Relaxed structures: Fm-3m Ac(110) on R-3m B(11-20)

3 cells of Ac(110) on 2 of B(11-20), with [1-12] along [2-201]; the film is strained by +4.2% and −0.1% in the plane and −0.6% along its normal. The learned potential PET-MAD placed the film on the substrate, for up to three pairs of terminations. DFT then relaxed up to 6 Å on each side of the interface, with the rest of the substrate held and the rest of the film rigid, and the same atoms of each slab alone.

The interface (Ac18B168), relaxed in r2SCAN+rVV10:
186
Lattice="0.2787 7.0191 0 -10.0747 0 0 0 0 40.96" pbc="T T F"
B -9.24 3.04 6.678
B -4.202 3.04 6.678
B -5.589 3.967 6.671
B -0.551 3.967 6.671
B -5.591 2.414 7.197
B -0.554 2.414 7.197
B -9.243 4.593 7.199
B -4.206 4.593 7.199
B -9.158 1.841 8.027
B -4.12 1.841 8.027
B -8.22 3.441 7.992
B -3.183 3.441 7.992
B -6.607 3.571 7.99
B -1.57 3.571 7.99
B -5.671 5.17 8.023
B -0.634 5.17 8.023
B -8.306 0.564 8.869
B -3.269 0.564 8.869
B -5.717 2.305 8.871
B -0.68 2.305 8.871
B -9.111 4.705 8.875
B -4.074 4.705 8.875
B -6.525 6.45 8.872
B -1.488 6.45 8.872
B -9.2 2.989 9.421
B -4.162 2.989 9.421
B -5.628 4.022 9.415
B -0.591 4.022 9.415
B -6.717 1.127 9.486
B -1.68 1.127 9.486
B -8.111 5.889 9.484
B -3.073 5.889 9.484
B -9.234 0.085 10.372
B -4.197 0.085 10.372
B -8.213 1.534 10.372
B -3.176 1.534 10.372
B -6.617 5.478 10.374
B -1.58 5.478 10.374
B -5.596 6.931 10.376
B -0.558 6.931 10.376
B -6.703 1.17 11.244
B -1.665 1.17 11.244
B -8.13 5.848 11.241
B -3.092 5.848 11.241
B -9.216 2.991 11.369
B -4.178 2.991 11.369
B -5.617 4.028 11.369
B -0.58 4.028 11.369
B -8.275 0.519 11.807
B -3.238 0.519 11.807
B -6.558 6.5 11.807
B -1.52 6.5 11.807
B -5.74 2.331 11.941
B -0.703 2.331 11.941
B -9.093 4.688 11.941
B -4.056 4.688 11.941
B -9.252 1.96 12.812
B -4.215 1.96 12.812
B -8.246 3.439 12.812
B -3.209 3.439 12.812
B -6.587 3.58 12.812
B -1.55 3.58 12.812
B -5.581 5.06 12.812
B -0.544 5.06 12.812
B -5.74 2.331 13.683
B -0.703 2.331 13.683
B -9.093 4.688 13.683
B -4.056 4.688 13.683
B -8.275 0.519 13.817
B -3.238 0.519 13.817
B -6.558 6.5 13.817
B -1.52 6.5 13.817
B -9.216 2.991 14.255
B -4.178 2.991 14.255
B -5.617 4.028 14.255
B -0.58 4.028 14.255
B -6.713 1.179 14.389
B -1.676 1.179 14.389
B -8.12 5.84 14.389
B -3.082 5.84 14.389
B -9.245 0.07 15.26
B -4.208 0.07 15.26
B -8.239 1.55 15.26
B -3.202 1.55 15.26
B -6.594 5.469 15.26
B -1.557 5.469 15.26
B -5.588 6.949 15.26
B -0.551 6.949 15.26
B -6.713 1.179 16.131
B -1.676 1.179 16.131
B -8.12 5.84 16.131
B -3.082 5.84 16.131
B -9.216 2.991 16.265
B -4.178 2.991 16.265
B -5.617 4.028 16.265
B -0.58 4.028 16.265
B -8.275 0.519 16.703
B -3.238 0.519 16.703
B -6.558 6.5 16.703
B -1.52 6.5 16.703
B -5.74 2.331 16.837
B -0.703 2.331 16.837
B -9.093 4.688 16.837
B -4.056 4.688 16.837
B -9.252 1.96 17.708
B -4.215 1.96 17.708
B -8.246 3.439 17.708
B -3.209 3.439 17.708
B -6.587 3.58 17.708
B -1.55 3.58 17.708
B -5.581 5.06 17.708
B -0.544 5.06 17.708
B -5.74 2.331 18.579
B -0.703 2.331 18.579
B -9.093 4.688 18.579
B -4.056 4.688 18.579
B -8.275 0.519 18.713
B -3.238 0.519 18.713
B -6.558 6.5 18.713
B -1.52 6.5 18.713
B -9.213 2.994 19.165
B -4.176 2.994 19.154
B -5.619 4.025 19.154
B -0.584 4.025 19.165
B -6.711 1.178 19.285
B -1.664 1.176 19.294
B -8.132 5.843 19.294
B -3.085 5.841 19.285
B -4.207 0.074 20.131
B -8.231 1.556 20.149
B -3.191 1.563 20.128
B -6.604 5.455 20.127
B -5.589 6.945 20.131
B -9.241 0.079 20.163
B -1.565 5.463 20.151
B -0.555 6.94 20.164
B -6.71 1.157 21.042
B -3.085 5.863 21.042
B -1.67 1.155 21.064
B -8.126 5.864 21.063
B -9.211 3.015 21.213
B -4.179 3.011 21.156
B -5.614 4.009 21.157
B -0.584 4.004 21.215
B -8.314 0.591 21.619
B -3.31 0.6 21.558
B -6.485 6.419 21.557
B -1.482 6.429 21.622
B -5.762 2.321 21.767
B -0.679 2.287 21.814
B -9.115 4.731 21.814
B -4.032 4.699 21.768
B -4.21 1.939 22.511
B -5.585 5.082 22.513
B -9.165 1.912 22.608
B -3.193 3.445 22.65
B -6.6 3.575 22.647
B -0.628 5.106 22.612
B -8.25 3.487 22.656
B -1.542 3.53 22.661
B -5.673 2.299 23.521
B -4.12 4.721 23.522
B -0.585 2.291 23.572
B -9.205 4.723 23.57
Ac -2.743 0.272 24.132
B -9.139 3.03 24.123
B -4.198 2.97 24.063
B -0.647 3.982 24.13
B -5.599 4.051 24.064
Ac -7.058 6.761 24.125
Ac -0.35 1.815 26.312
Ac -6.473 2.592 26.276
Ac -3.27 4.406 26.259
Ac -9.4 5.18 26.31
Ac -3.266 0.988 28.836
Ac -6.479 6.01 28.844
Ac -9.911 3.5 29.28
Ac -6.592 2.332 30.843
Ac -3.141 4.671 30.843
Ac -9.765 7.011 30.843
Ac -3.282 1.169 32.785
Ac -9.905 3.509 32.785
Ac -6.454 5.849 32.785
Ac -10.036 0.01 34.596
Ac -6.585 2.35 34.596
Ac -3.134 4.689 34.596

The strained slab of Fm-3m Ac(110) alone (Ac18), relaxed in r2SCAN+rVV10:
18
Lattice="0.2787 7.0191 0 -10.0747 0 0 0 0 23.04" pbc="T T F"
Ac -3.308 1.143 6.585
Ac -9.932 3.483 6.585
Ac -6.481 5.823 6.585
Ac -6.62 2.313 8.596
Ac -3.169 4.652 8.596
Ac -9.793 6.992 8.596
Ac -3.309 1.142 10.37
Ac -9.933 3.482 10.37
Ac -6.482 5.822 10.37
Ac -6.622 2.31 12.487
Ac -3.171 4.65 12.487
Ac -9.795 6.989 12.487
Ac -3.312 1.148 14.429
Ac 0.139 3.487 14.429
Ac -6.484 5.827 14.429
Ac -6.615 2.328 16.24
Ac -3.164 4.668 16.24
Ac -9.787 7.008 16.24
